Relaxed structures from a DFT study of these cases:
- a 2-atom Ti cluster on α-cristobalite SiO2(101) with 4.9 F per nm²
- a single Ti adatom on α-cristobalite SiO2(101) with 4.9 F per nm²
- a 3-atom Ti cluster on α-cristobalite SiO2(101) with 4.9 F per nm²
- a 4-atom Ti cluster on α-cristobalite SiO2(101) with 4.9 F per nm²
- a 5-atom Ti cluster on α-cristobalite SiO2(101) with 4.9 F per nm²
- a 6-atom Ti cluster on α-cristobalite SiO2(101) with 4.9 F per nm²

They can include metastable forms and reference structures, such as a clean host or a free molecule. Learned potentials proposed many of the starting structures, and made any amorphous part.

A slab (F8H8O56Si32Ti5), relaxed in rev-vdW-DF2 with the first 40 atoms held:
109
Lattice="12.8567 0 0 -2.0524 12.6918 0 0 0 26.7" pbc="T T F"
H 7.08 2.814 2
H 3.353 5.987 2
H -0.375 9.16 2
H 8.755 12.333 2
H 1.73 0.184 2.474
H 10.859 3.357 2.474
H 7.132 6.53 2.474
H 3.405 9.703 2.474
O 5.86 1.102 3.332
O 2.133 4.275 3.332
O 11.262 7.448 3.332
O 7.535 10.621 3.332
Si 6.589 2.542 3.355
Si 2.862 5.715 3.355
Si -0.866 8.888 3.355
Si 8.264 12.061 3.355
Si 2.254 0.294 3.843
O 9.267 0.518 3.774
Si 11.383 3.467 3.843
O 5.539 3.691 3.774
Si 7.656 6.64 3.843
O 1.812 6.864 3.774
Si 3.929 9.813 3.843
O 10.941 10.037 3.774
O 0 2.816 3.898
O 9.129 5.989 3.898
O 5.402 9.162 3.898
O 1.675 12.335 3.898
Si 5.232 0.017 4.345
O 2.383 1.84 4.29
Si 1.505 3.19 4.345
O 11.512 5.013 4.29
Si 10.634 6.363 4.345
O 7.785 8.186 4.29
Si 6.907 9.536 4.345
O 4.058 11.359 4.29
O 7.806 2.578 4.414
O 4.078 5.75 4.414
O 0.351 8.923 4.414
O 9.48 12.096 4.414
Si 9.106 1.719 4.854
O 10.419 2.673 4.894
Si 5.379 4.89 4.867
O 6.688 5.848 4.892
Si 1.649 8.062 4.862
O 2.96 9.022 4.892
Si 10.773 11.228 4.869
O -0.769 12.189 4.892
O 10.653 7.011 5.835
O 6.994 10.162 5.842
O 5.275 0.639 5.859
O 1.529 3.812 5.851
O 8.879 1.123 6.346
O 5.173 4.297 6.366
O 1.437 7.461 6.354
O 10.528 10.62 6.353
Si 4.681 0.368 7.345
Si 10.07 6.819 7.343
Si 6.452 9.92 7.347
O 1.869 11.627 7.328
O 0.246 2.111 7.405
Si 0.972 3.564 7.356
O 9.346 5.351 7.381
O 5.689 8.481 7.388
O 5.345 11.099 7.636
O -0.092 4.724 7.746
O 9.042 8.004 7.716
Si 9.523 1.31 7.824
O 3.647 1.548 7.751
Si 2.072 7.617 7.845
Si -1.705 10.745 7.847
O 10.979 0.597 7.89
O 7.272 3.773 7.931
Si 5.799 4.454 7.864
O 3.556 6.962 7.883
O -0.217 10.072 7.862
O 9.708 2.867 8.238
O 5.958 6.011 8.3
O 2.225 9.182 8.27
Si 1.274 10.49 8.317
O -1.501 12.32 8.252
Si 12.49 0.952 8.35
O 2.197 3.634 8.422
Si 8.781 4.197 8.354
O 11.327 6.839 8.386
Si 5.058 7.353 8.36
O 5.867 0.369 8.475
O 7.602 10.061 8.487
Si 5.188 12.261 8.742
Si 3.492 2.752 8.834
Si -0.254 5.944 8.81
O 8.508 0.566 8.858
O 4.816 3.677 8.894
O 1.093 6.846 8.881
O 10.23 10.002 8.949
Si 8.796 8.901 9.144
F 5.005 7.908 9.849
F 1.263 11.057 9.803
F 12.473 1.469 9.865
F 8.819 4.695 9.86
F 5.172 11.525 10.183
F 3.261 2.14 10.275
F -0.492 5.347 10.258
Ti 7.435 10.589 10.759
Ti 9.985 10.225 11.07
Ti 8.353 8.229 11.529
Ti 8.876 12.297 11.912
F 7.925 6.902 12.73
Ti 8.399 10.204 13.126

A slab (F8H8O56Si32Ti6, net moment 4 μB), relaxed in r2SCAN+rVV10 with the first 40 atoms held:
110
Lattice="12.8567 0 0 -2.0524 12.6918 0 0 0 26.7" pbc="T T F"
H 7.08 2.814 2
H 3.353 5.987 2
H -0.375 9.16 2
H 8.755 12.333 2
H 1.73 0.184 2.474
H 10.859 3.357 2.474
H 7.132 6.53 2.474
H 3.405 9.703 2.474
O 5.86 1.102 3.332
O 2.133 4.275 3.332
O 11.262 7.448 3.332
O 7.535 10.621 3.332
Si 6.589 2.542 3.355
Si 2.862 5.715 3.355
Si -0.866 8.888 3.355
Si 8.264 12.061 3.355
Si 2.254 0.294 3.843
O 9.267 0.518 3.774
Si 11.383 3.467 3.843
O 5.539 3.691 3.774
Si 7.656 6.64 3.843
O 1.812 6.864 3.774
Si 3.929 9.813 3.843
O 10.941 10.037 3.774
O 0 2.816 3.898
O 9.129 5.989 3.898
O 5.402 9.162 3.898
O 1.675 12.335 3.898
Si 5.232 0.017 4.345
O 2.383 1.84 4.29
Si 1.505 3.19 4.345
O 11.512 5.013 4.29
Si 10.634 6.363 4.345
O 7.785 8.186 4.29
Si 6.907 9.536 4.345
O 4.058 11.359 4.29
O 7.806 2.578 4.414
O 4.078 5.75 4.414
O 0.351 8.923 4.414
O 9.48 12.096 4.414
Si 9.112 1.726 4.81
O 10.41 2.679 4.845
Si 5.376 4.893 4.839
Si 1.655 8.067 4.846
Si 10.778 11.243 4.836
O 6.676 5.851 4.865
O 2.953 9.026 4.863
O -0.775 12.197 4.866
O 5.283 0.66 5.825
O 6.94 10.161 5.848
O 1.504 3.78 5.853
O 10.586 6.875 5.889
O 9.015 1.017 6.232
O 5.167 4.313 6.331
O 1.51 7.484 6.341
O 10.605 10.649 6.328
Si 4.843 0.49 7.366
Si 1.129 3.683 7.415
Si 10.116 6.748 7.442
Si 6.446 10.08 7.387
O 2.053 11.762 7.512
Si 9.699 1.448 7.62
O 5.781 8.616 7.574
O 3.775 1.661 7.723
O 0.441 2.263 7.749
O 9.942 3.021 7.744
O 7.39 3.712 7.702
Si 5.986 4.487 7.717
O -0.044 10.186 7.728
Si -1.51 10.842 7.75
O 11.135 0.687 7.787
O 0.104 4.849 7.819
O 9.226 5.482 7.809
O 3.657 7.04 7.847
Si 2.184 7.702 7.8
O 9.173 8.046 7.76
O 5.471 11.28 7.781
O 6.067 6.046 8.123
O -1.357 12.403 8.136
O 2.357 9.261 8.172
O 2.482 3.856 8.299
Si 5.157 7.358 8.349
Si 1.417 10.55 8.333
O 6.089 0.662 8.382
Si 12.596 0.977 8.37
O 11.433 6.888 8.386
O 7.752 10.189 8.409
Si 8.99 4.061 8.645
O 8.555 0.965 8.657
Si 3.675 2.883 8.761
Si -0.113 6.075 8.846
Si 9.051 9.275 8.756
O 5.109 3.659 8.864
O 1.195 7.016 8.865
O 10.404 10.128 8.853
Si 5.181 12.256 9.123
Ti 7.126 2.404 9.458
F 10.303 4.428 9.834
F 1.207 10.933 9.845
F 5.144 7.678 9.891
F 3.951 11.258 9.866
F 12.514 1.169 9.977
F 3.376 2.342 10.206
F -0.241 5.568 10.326
F 8.727 8.859 10.268
Ti 8.84 0.834 10.643
Ti 7.46 11.062 10.797
Ti 9.152 3.332 11.201
Ti 11.047 0.635 11.617
Ti 5.184 11.826 11.583

A slab (F8H8O56Si32Ti6, net moment 6 μB), relaxed in r2SCAN+rVV10 with the first 40 atoms held:
110
Lattice="12.8567 0 0 -2.0524 12.6918 0 0 0 26.7" pbc="T T F"
H 7.08 2.814 2
H 3.353 5.987 2
H -0.375 9.16 2
H 8.755 12.333 2
H 1.73 0.184 2.474
H 10.859 3.357 2.474
H 7.132 6.53 2.474
H 3.405 9.703 2.474
O 5.86 1.102 3.332
O 2.133 4.275 3.332
O 11.262 7.448 3.332
O 7.535 10.621 3.332
Si 6.589 2.542 3.355
Si 2.862 5.715 3.355
Si -0.866 8.888 3.355
Si 8.264 12.061 3.355
Si 2.254 0.294 3.843
O 9.267 0.518 3.774
Si 11.383 3.467 3.843
O 5.539 3.691 3.774
Si 7.656 6.64 3.843
O 1.812 6.864 3.774
Si 3.929 9.813 3.843
O 10.941 10.037 3.774
O 0 2.816 3.898
O 9.129 5.989 3.898
O 5.402 9.162 3.898
O 1.675 12.335 3.898
Si 5.232 0.017 4.345
O 2.383 1.84 4.29
Si 1.505 3.19 4.345
O 11.512 5.013 4.29
Si 10.634 6.363 4.345
O 7.785 8.186 4.29
Si 6.907 9.536 4.345
O 4.058 11.359 4.29
O 7.806 2.578 4.414
O 4.078 5.75 4.414
O 0.351 8.923 4.414
O 9.48 12.096 4.414
Si 9.109 1.723 4.817
O 10.41 2.673 4.845
Si 5.375 4.894 4.838
Si 1.655 8.067 4.845
Si 10.779 11.243 4.836
O 6.676 5.851 4.864
O 2.953 9.026 4.863
O -0.775 12.197 4.867
O 5.285 0.659 5.826
O 1.507 3.793 5.848
O 6.949 10.161 5.847
O 10.595 6.878 5.887
O 8.992 1.014 6.242
O 5.158 4.32 6.331
O 1.506 7.483 6.34
O 10.604 10.654 6.33
Si 4.845 0.492 7.367
Si 1.112 3.673 7.404
Si 10.122 6.735 7.436
Si 6.45 10.08 7.382
O 2.061 11.761 7.515
Si 9.677 1.422 7.637
O 5.776 8.621 7.57
O 3.775 1.659 7.722
O 0.416 2.245 7.686
O 7.379 3.72 7.696
Si 5.976 4.495 7.717
O -0.042 10.195 7.727
O 11.116 0.658 7.779
O 9.937 2.994 7.751
O 0.085 4.833 7.821
O 9.244 5.459 7.791
O 3.655 7.04 7.845
Si 2.179 7.697 7.799
O 9.164 8.023 7.753
Si -1.512 10.841 7.753
O 5.482 11.286 7.771
O 6.066 6.054 8.123
O 2.348 9.255 8.178
O -1.373 12.399 8.161
O 2.452 3.833 8.308
Si 5.153 7.363 8.348
Si 1.419 10.551 8.336
O 6.093 0.665 8.383
Si 12.576 0.977 8.35
O 11.433 6.886 8.389
O 7.759 10.179 8.406
Si 8.996 4.05 8.643
O 8.56 0.92 8.697
Si 9.055 9.254 8.744
Si 3.664 2.881 8.762
Si -0.118 6.064 8.847
O 10.408 10.104 8.847
O 5.084 3.677 8.859
O 1.195 6.999 8.861
Si 5.173 12.245 9.12
Ti 7.121 2.423 9.446
F 10.308 4.412 9.829
F 1.206 10.934 9.847
F 3.936 11.217 9.813
F 12.501 1.236 9.949
F 5.139 7.695 9.889
F 3.371 2.331 10.206
F -0.243 5.563 10.329
F 8.728 8.851 10.259
Ti 8.804 0.818 10.703
Ti 7.499 11.032 10.747
Ti 9.107 3.323 11.185
Ti 11.052 0.683 11.583
Ti 5.18 11.735 11.568

A slab (F8H8O56Si32Ti6, net moment 4 μB), relaxed in r2SCAN+rVV10 with the first 40 atoms held:
110
Lattice="12.8567 0 0 -2.0524 12.6918 0 0 0 26.7" pbc="T T F"
H 7.08 2.814 2
H 3.353 5.987 2
H -0.375 9.16 2
H 8.755 12.333 2
H 1.73 0.184 2.474
H 10.859 3.357 2.474
H 7.132 6.53 2.474
H 3.405 9.703 2.474
O 5.86 1.102 3.332
O 2.133 4.275 3.332
O 11.262 7.448 3.332
O 7.535 10.621 3.332
Si 6.589 2.542 3.355
Si 2.862 5.715 3.355
Si -0.866 8.888 3.355
Si 8.264 12.061 3.355
Si 2.254 0.294 3.843
O 9.267 0.518 3.774
Si 11.383 3.467 3.843
O 5.539 3.691 3.774
Si 7.656 6.64 3.843
O 1.812 6.864 3.774
Si 3.929 9.813 3.843
O 10.941 10.037 3.774
O 0 2.816 3.898
O 9.129 5.989 3.898
O 5.402 9.162 3.898
O 1.675 12.335 3.898
Si 5.232 0.017 4.345
O 2.383 1.84 4.29
Si 1.505 3.19 4.345
O 11.512 5.013 4.29
Si 10.634 6.363 4.345
O 7.785 8.186 4.29
Si 6.907 9.536 4.345
O 4.058 11.359 4.29
O 7.806 2.578 4.414
O 4.078 5.75 4.414
O 0.351 8.923 4.414
O 9.48 12.096 4.414
Si 9.104 1.721 4.845
Si 5.379 4.895 4.825
Si 1.648 8.068 4.832
Si 10.783 11.24 4.847
O 10.406 2.679 4.865
O 6.683 5.845 4.852
O 2.949 9.023 4.867
O -0.776 12.2 4.864
O 5.232 0.657 5.839
O 1.535 3.847 5.82
O 10.679 7.016 5.824
O 6.903 10.039 5.883
O 8.941 1.133 6.34
O 5.237 4.225 6.275
O 1.442 7.47 6.319
O 10.638 10.657 6.344
Si 4.863 0.486 7.407
Si 1.182 3.591 7.368
Si 10.3 6.781 7.37
Si 6.448 9.882 7.435
O 0.519 2.137 7.496
O 9.646 5.319 7.502
Si 6.008 4.55 7.649
O 3.696 6.855 7.639
O 2.139 11.71 7.556
O 11.177 0.667 7.682
O 7.449 3.8 7.697
Si 2.279 7.619 7.69
Si 9.69 1.289 7.767
O 5.57 8.586 7.753
O -0.03 10.186 7.785
Si -1.521 10.814 7.798
O 5.518 11.162 7.759
O 3.865 1.626 7.936
O 0.086 4.679 7.861
O 6.252 6.118 7.869
O 9.243 7.876 7.875
O 9.839 2.839 8.199
O 2.357 9.157 8.15
O 6.202 0.605 8.311
Si 12.626 0.988 8.325
O 2.52 3.806 8.262
Si 8.907 4.141 8.294
O 11.648 6.917 8.271
Si 1.46 10.487 8.33
O -1.384 12.354 8.256
O 7.774 9.977 8.371
Si 5.229 7.215 8.606
O 5.005 3.963 8.792
Si -0.015 5.981 8.792
O 1.431 6.742 8.819
Si 5.376 12.375 8.79
O 8.794 0.535 8.876
Si 9.059 9.144 8.855
O 10.398 10.041 8.85
Si 3.571 2.727 9.131
Ti 3.402 5.51 9.398
F 12.375 1.434 9.816
F 8.742 4.554 9.811
F 2.145 1.907 9.864
F 1.389 10.821 9.869
F 6.45 7.663 9.966
F 5.077 11.838 10.24
F -0.312 5.581 10.287
F 8.904 8.675 10.345
Ti 5.027 4.037 10.883
Ti 5.156 6.65 11.158
Ti 2.828 3.046 11.543
Ti 2.898 5.635 12.068
Ti 4.34 4.213 13.342

A slab (F8H8O56Si32Ti6, net moment 2 μB), relaxed in r2SCAN+rVV10 with the first 40 atoms held:
110
Lattice="12.8567 0 0 -2.0524 12.6918 0 0 0 26.7" pbc="T T F"
H 7.08 2.814 2
H 3.353 5.987 2
H -0.375 9.16 2
H 8.755 12.333 2
H 1.73 0.184 2.474
H 10.859 3.357 2.474
H 7.132 6.53 2.474
H 3.405 9.703 2.474
O 5.86 1.102 3.332
O 2.133 4.275 3.332
O 11.262 7.448 3.332
O 7.535 10.621 3.332
Si 6.589 2.542 3.355
Si 2.862 5.715 3.355
Si -0.866 8.888 3.355
Si 8.264 12.061 3.355
Si 2.254 0.294 3.843
O 9.267 0.518 3.774
Si 11.383 3.467 3.843
O 5.539 3.691 3.774
Si 7.656 6.64 3.843
O 1.812 6.864 3.774
Si 3.929 9.813 3.843
O 10.941 10.037 3.774
O 0 2.816 3.898
O 9.129 5.989 3.898
O 5.402 9.162 3.898
O 1.675 12.335 3.898
Si 5.232 0.017 4.345
O 2.383 1.84 4.29
Si 1.505 3.19 4.345
O 11.512 5.013 4.29
Si 10.634 6.363 4.345
O 7.785 8.186 4.29
Si 6.907 9.536 4.345
O 4.058 11.359 4.29
O 7.806 2.578 4.414
O 4.078 5.75 4.414
O 0.351 8.923 4.414
O 9.48 12.096 4.414
Si 9.104 1.719 4.848
Si 5.378 4.895 4.845
Si 1.65 8.071 4.842
Si 10.777 11.235 4.843
O 10.407 2.675 4.867
O 6.681 5.852 4.867
O 2.962 9.012 4.862
O -0.778 12.191 4.869
O 5.275 0.612 5.843
O 1.51 3.816 5.841
O 10.641 7.013 5.817
O 6.962 10.196 5.82
O 8.915 1.13 6.34
O 5.212 4.317 6.343
O 1.444 7.495 6.33
O 10.573 10.61 6.325
Si 4.765 0.217 7.329
O 0.381 2.02 7.348
Si 6.565 9.846 7.337
O 2.054 11.443 7.315
Si 1.031 3.513 7.362
Si 10.329 6.702 7.363
O 6.006 8.334 7.361
O 9.713 5.212 7.481
O 3.715 7.037 7.594
O 11.053 0.584 7.815
Si 9.569 1.218 7.817
O 3.704 1.351 7.785
O 7.407 3.872 7.779
Si 5.879 4.394 7.814
Si 2.184 7.543 7.757
O -0.09 10.018 7.762
Si -1.543 10.707 7.756
O -0.053 4.571 7.887
O 9.178 7.722 7.885
O 5.44 10.866 7.868
O 11.692 6.944 8.21
Si 5.152 7.303 8.247
O -1.496 12.239 8.248
O 6.03 0.309 8.345
Si 12.558 0.913 8.285
O 9.692 2.742 8.329
O 2.34 3.527 8.329
Si 8.895 4.135 8.348
O 7.872 9.979 8.286
O 5.935 5.912 8.377
O 2.254 9.053 8.385
Si 1.34 10.55 8.546
O 1.424 6.482 8.729
O 8.633 0.376 8.823
Si 3.599 2.624 8.761
O 4.965 3.486 8.784
Si 9.043 9.02 8.819
O 10.471 9.8 8.845
Si 5.255 12.158 8.821
Si -0.194 5.779 9.053
F 4.987 7.945 9.688
F 12.556 1.423 9.777
F 8.787 4.657 9.834
Ti -0.466 8.586 9.922
F 3.369 2.115 10.236
F 8.723 8.592 10.294
F 5.027 11.656 10.295
Ti 2.134 9.063 10.595
Ti 1.42 6.879 10.806
Ti 0.716 10.951 11.002
Ti -0.844 6.358 11.464
Ti 0.021 8.809 12.478
F -0.155 10.741 12.798
F -0.987 7.285 13.24

A slab (F8H8O56Si32Ti6, net moment 4 μB), relaxed in PBEsol with the first 40 atoms held:
110
Lattice="12.8567 0 0 -2.0524 12.6918 0 0 0 26.7" pbc="T T F"
H 7.08 2.814 2
H 3.353 5.987 2
H -0.375 9.16 2
H 8.755 12.333 2
H 1.73 0.184 2.474
H 10.859 3.357 2.474
H 7.132 6.53 2.474
H 3.405 9.703 2.474
O 5.86 1.102 3.332
O 2.133 4.275 3.332
O 11.262 7.448 3.332
O 7.535 10.621 3.332
Si 6.589 2.542 3.355
Si 2.862 5.715 3.355
Si -0.866 8.888 3.355
Si 8.264 12.061 3.355
Si 2.254 0.294 3.843
O 9.267 0.518 3.774
Si 11.383 3.467 3.843
O 5.539 3.691 3.774
Si 7.656 6.64 3.843
O 1.812 6.864 3.774
Si 3.929 9.813 3.843
O 10.941 10.037 3.774
O 0 2.816 3.898
O 9.129 5.989 3.898
O 5.402 9.162 3.898
O 1.675 12.335 3.898
Si 5.232 0.017 4.345
O 2.383 1.84 4.29
Si 1.505 3.19 4.345
O 11.512 5.013 4.29
Si 10.634 6.363 4.345
O 7.785 8.186 4.29
Si 6.907 9.536 4.345
O 4.058 11.359 4.29
O 7.806 2.578 4.414
O 4.078 5.75 4.414
O 0.351 8.923 4.414
O 9.48 12.096 4.414
Si 9.116 1.725 4.821
O 10.415 2.682 4.862
Si 5.378 4.892 4.854
O 6.683 5.851 4.883
Si 1.658 8.066 4.857
O 2.96 9.027 4.881
Si 10.781 11.243 4.855
O -0.767 12.198 4.883
O 5.282 0.644 5.842
O 1.513 3.79 5.859
O 10.585 6.851 5.906
O 6.934 10.155 5.861
O 9.012 1.003 6.243
O 5.159 4.316 6.356
O 1.5 7.487 6.362
O 10.595 10.682 6.367
Si 4.824 0.479 7.385
Si 1.112 3.674 7.421
Si 6.43 10.053 7.404
Si 10.105 6.738 7.465
O 2.011 11.756 7.535
O 5.755 8.584 7.566
Si 9.668 1.453 7.65
O 3.749 1.657 7.725
O 0.403 2.245 7.703
O 9.934 3.033 7.733
O 9.162 8.049 7.745
O 11.091 0.658 7.829
O 7.363 3.688 7.76
Si 5.954 4.475 7.767
O 0.082 4.843 7.833
Si 2.162 7.706 7.833
O -0.092 10.186 7.816
Si -1.56 10.857 7.822
O 5.428 11.245 7.8
O 9.216 5.475 7.877
O 3.632 7.023 7.9
O 6.049 6.033 8.196
O 2.335 9.267 8.222
O 2.445 3.834 8.348
O -1.401 12.412 8.268
O 6.051 0.653 8.433
Si 12.546 1.004 8.412
O 11.419 6.891 8.424
Si 5.136 7.354 8.395
Si 1.382 10.556 8.393
O 7.712 10.161 8.455
O 8.477 0.955 8.643
Si 8.948 4.031 8.671
Si 3.649 2.856 8.797
Si 9.009 9.235 8.804
O 5.079 3.646 8.918
Si -0.128 6.064 8.878
O 1.179 7.016 8.909
O 10.345 10.131 8.918
Si 5.189 12.265 9.117
Ti 7.193 2.399 9.54
F 10.32 4.35 9.929
F 5.133 7.717 9.938
F 1.208 10.948 9.916
F 12.452 1.342 10.009
F 3.926 11.285 9.952
F 3.35 2.293 10.244
F 8.718 8.729 10.292
F -0.251 5.548 10.363
Ti 8.762 0.84 10.673
Ti 7.373 11.279 10.898
Ti 9.221 3.231 11.149
Ti 10.917 1.04 11.595
Ti 4.997 12.005 11.605

A slab (F8H8O56Si32Ti6, net moment 4 μB), relaxed in rev-vdW-DF2 with the first 40 atoms held:
110
Lattice="12.8567 0 0 -2.0524 12.6918 0 0 0 26.7" pbc="T T F"
H 7.08 2.814 2
H 3.353 5.987 2
H -0.375 9.16 2
H 8.755 12.333 2
H 1.73 0.184 2.474
H 10.859 3.357 2.474
H 7.132 6.53 2.474
H 3.405 9.703 2.474
O 5.86 1.102 3.332
O 2.133 4.275 3.332
O 11.262 7.448 3.332
O 7.535 10.621 3.332
Si 6.589 2.542 3.355
Si 2.862 5.715 3.355
Si -0.866 8.888 3.355
Si 8.264 12.061 3.355
Si 2.254 0.294 3.843
O 9.267 0.518 3.774
Si 11.383 3.467 3.843
O 5.539 3.691 3.774
Si 7.656 6.64 3.843
O 1.812 6.864 3.774
Si 3.929 9.813 3.843
O 10.941 10.037 3.774
O 0 2.816 3.898
O 9.129 5.989 3.898
O 5.402 9.162 3.898
O 1.675 12.335 3.898
Si 5.232 0.017 4.345
O 2.383 1.84 4.29
Si 1.505 3.19 4.345
O 11.512 5.013 4.29
Si 10.634 6.363 4.345
O 7.785 8.186 4.29
Si 6.907 9.536 4.345
O 4.058 11.359 4.29
O 7.806 2.578 4.414
O 4.078 5.75 4.414
O 0.351 8.923 4.414
O 9.48 12.096 4.414
Si 9.112 1.72 4.831
O 10.417 2.676 4.873
Si 5.376 4.89 4.857
O 6.685 5.849 4.893
Si 1.656 8.064 4.865
O 2.96 9.028 4.891
Si 10.779 11.238 4.865
O -0.767 12.199 4.892
O 5.294 0.663 5.839
O 6.894 10.2 5.839
O 1.529 3.808 5.856
O 10.616 6.87 5.901
O 8.985 0.99 6.258
O 5.149 4.296 6.355
O 1.499 7.471 6.368
O 10.597 10.667 6.377
Si 4.861 0.452 7.386
Si 1.127 3.641 7.416
Si 6.47 10.033 7.403
Si 10.137 6.72 7.46
O 5.811 8.546 7.532
O 2.092 11.7 7.511
O 0.443 2.186 7.64
Si 9.699 1.381 7.655
O 7.386 3.645 7.713
Si 5.979 4.439 7.749
O 11.129 0.592 7.816
O 3.758 1.596 7.772
O 9.98 2.958 7.793
O 9.264 5.418 7.8
Si 2.193 7.66 7.834
O 9.178 8.002 7.774
O -0.048 10.155 7.762
Si -1.529 10.81 7.827
O 0.072 4.776 7.865
O 3.673 6.987 7.857
O 5.447 11.174 7.916
O 6.091 5.994 8.197
O 2.364 9.218 8.254
O 7.802 10.156 8.339
O -1.361 12.366 8.296
O 6.114 0.639 8.411
Si 12.587 0.964 8.392
O 2.461 3.797 8.351
O 11.45 6.858 8.431
Si 5.178 7.325 8.368
Si 1.418 10.52 8.372
Si 8.974 4.011 8.643
O 8.576 0.862 8.717
Si 3.666 2.824 8.817
Si 9.028 9.219 8.812
O 5.111 3.603 8.913
Si -0.107 6.019 8.897
O 1.227 6.939 8.911
O 10.405 10.064 8.934
Si 5.207 12.243 9.181
Ti 7.197 2.366 9.537
F 10.306 4.39 9.938
F 5.152 7.707 9.913
F 1.2 10.952 9.885
F 12.451 1.366 9.975
F 3.897 11.333 10.035
F 3.37 2.287 10.281
F 8.691 8.709 10.289
F -0.227 5.514 10.394
Ti 8.776 0.87 10.772
Ti 9.169 3.32 11.21
Ti 10.935 1.324 11.711
Ti 7.218 11.458 11.694
Ti 4.75 12.415 11.67

A slab (F8H8O56Si32Ti6, net moment 4 μB), relaxed in PBEsol with the first 40 atoms held:
110
Lattice="12.8567 0 0 -2.0524 12.6918 0 0 0 26.7" pbc="T T F"
H 7.08 2.814 2
H 3.353 5.987 2
H -0.375 9.16 2
H 8.755 12.333 2
H 1.73 0.184 2.474
H 10.859 3.357 2.474
H 7.132 6.53 2.474
H 3.405 9.703 2.474
O 5.86 1.102 3.332
O 2.133 4.275 3.332
O 11.262 7.448 3.332
O 7.535 10.621 3.332
Si 6.589 2.542 3.355
Si 2.862 5.715 3.355
Si -0.866 8.888 3.355
Si 8.264 12.061 3.355
Si 2.254 0.294 3.843
O 9.267 0.518 3.774
Si 11.383 3.467 3.843
O 5.539 3.691 3.774
Si 7.656 6.64 3.843
O 1.812 6.864 3.774
Si 3.929 9.813 3.843
O 10.941 10.037 3.774
O 0 2.816 3.898
O 9.129 5.989 3.898
O 5.402 9.162 3.898
O 1.675 12.335 3.898
Si 5.232 0.017 4.345
O 2.383 1.84 4.29
Si 1.505 3.19 4.345
O 11.512 5.013 4.29
Si 10.634 6.363 4.345
O 7.785 8.186 4.29
Si 6.907 9.536 4.345
O 4.058 11.359 4.29
O 7.806 2.578 4.414
O 4.078 5.75 4.414
O 0.351 8.923 4.414
O 9.48 12.096 4.414
Si 5.383 4.895 4.837
Si 1.651 8.067 4.845
Si 9.107 1.72 4.858
O 10.413 2.68 4.882
O 6.69 5.848 4.872
O 2.957 9.025 4.885
Si 10.786 11.239 4.859
O -0.769 12.202 4.882
O 1.526 3.847 5.829
O 10.681 7.006 5.836
O 5.222 0.648 5.854
O 6.892 10.018 5.899
O 5.245 4.233 6.3
O 1.443 7.474 6.342
O 8.94 1.134 6.36
O 10.636 10.66 6.367
Si 4.868 0.493 7.437
Si 1.189 3.595 7.389
Si 10.313 6.781 7.393
O 0.528 2.135 7.529
Si 6.446 9.873 7.462
O 9.658 5.317 7.552
O 2.139 11.718 7.609
O 11.186 0.661 7.704
O 7.452 3.797 7.734
Si 6.017 4.571 7.681
O 3.706 6.853 7.669
Si 2.285 7.624 7.72
Si 9.694 1.288 7.794
O 5.564 8.586 7.828
O -0.027 10.179 7.814
Si -1.519 10.818 7.828
O 5.512 11.162 7.773
O 0.079 4.675 7.896
O 6.285 6.141 7.912
O 9.248 7.883 7.886
O 3.879 1.643 7.981
O 9.851 2.838 8.244
O 2.369 9.163 8.197
O 6.218 0.622 8.335
O 2.543 3.827 8.267
Si 8.909 4.141 8.349
O 11.668 6.937 8.291
O -1.368 12.358 8.3
Si 12.629 0.992 8.369
O 7.782 9.991 8.393
Si 1.458 10.49 8.383
Si 5.219 7.196 8.661
O 5.004 3.994 8.832
Si -0.009 5.981 8.832
Si 5.382 12.371 8.82
O 8.811 0.524 8.917
O 1.447 6.74 8.865
Si 9.063 9.145 8.882
O 10.406 10.047 8.898
Si 3.588 2.752 9.185
Ti 3.394 5.485 9.417
F 12.369 1.43 9.868
F 2.143 1.948 9.909
F 8.744 4.544 9.874
F 1.377 10.809 9.931
F 6.355 7.642 10.087
F -0.337 5.612 10.339
F 5.075 11.836 10.277
F 8.887 8.662 10.374
Ti 4.977 4.15 10.902
Ti 4.983 6.662 11.21
Ti 2.717 3.247 11.511
Ti 2.641 5.779 11.901
Ti 4.185 4.421 13.279
